Relaxed structures: KCaAs

In KCaAs, a fraction x of the As atoms was replaced by Bi. Every composition used one cell of 12 atoms with 4 of these sites, and the atoms and the lattice relaxed.

KCaAs (P4/nmm), relaxed in MS1 (VASP):
{"group": "P4/nmm", "origin": 2, "cell": {"a": 5.149, "c": 7.746}, "sites": [["As", "2c", 0.25, 0.25, 0.1925], ["Ca", "2a", 0.25, 0.75, 0], ["K", "2c", 0.25, 0.25, 0.6232]]}

K4Ca4BiAs3 (I4mm), relaxed in PBEsol (our DFT code):
{"group": "I4mm", "cell": {"a": 7.267, "c": 15.613}, "sites": [["As", "2a", 0, 0, 0.6617], ["As", "4b", 0, 0.5, 0.3457], ["Bi", "2a", 0, 0, 0.1386], ["Ca", "8c", 0.2467, 0.2467, 0.7539], ["K", "2a", 0, 0, 0.4453], ["K", "2a", 0, 0, 0.9248], ["K", "4b", 0, 0.5, 0.0613]]}

K2Ca2BiAs (P4mm), relaxed in r2SCAN (our DFT code):
{"group": "P4mm", "cell": {"a": 5.24, "c": 8.085}, "sites": [["As", "1b", 0.5, 0.5, 0.8094], ["Bi", "1a", 0, 0, 0.2086], ["Ca", "2c", 0, 0.5, 0.9849], ["K", "1a", 0, 0, 0.6351], ["K", "1b", 0.5, 0.5, 0.3771]]}

K2Ca2BiAs (P4mm), relaxed in MS1 (VASP):
{"group": "P4mm", "cell": {"a": 5.279, "c": 8.181}, "sites": [["As", "1b", 0.5, 0.5, 0.809], ["Bi", "1a", 0, 0, 0.209], ["Ca", "2c", 0, 0.5, 0.9855], ["K", "1a", 0, 0, 0.6338], ["K", "1b", 0.5, 0.5, 0.3771]]}

K4Ca4Bi3As (I4mm), relaxed in PBEsol (our DFT code):
{"group": "I4mm", "cell": {"a": 7.458, "c": 16.39}, "sites": [["As", "2a", 0, 0, 0.6624], ["Bi", "2a", 0, 0, 0.1397], ["Bi", "4b", 0, 0.5, 0.3547], ["Ca", "8c", 0.2455, 0.2455, 0.7463], ["K", "2a", 0, 0, 0.4421], ["K", "2a", 0, 0, 0.9265], ["K", "4b", 0, 0.5, 0.0674]]}

KCaBi (P4/nmm), relaxed in r2SCAN (our DFT code):
{"group": "P4/nmm", "origin": 2, "cell": {"a": 5.394, "c": 8.426}, "sites": [["Bi", "2c", 0.25, 0.25, 0.7922], ["Ca", "2a", 0.25, 0.75, 0], ["K", "2c", 0.25, 0.25, 0.3654]]}

KCaBi (P4/nmm), relaxed in MS1 (VASP):
{"group": "P4/nmm", "origin": 2, "cell": {"a": 5.435, "c": 8.522}, "sites": [["Bi", "2c", 0.25, 0.25, 0.2078], ["Ca", "2a", 0.25, 0.75, 0], ["K", "2c", 0.25, 0.25, 0.634]]}
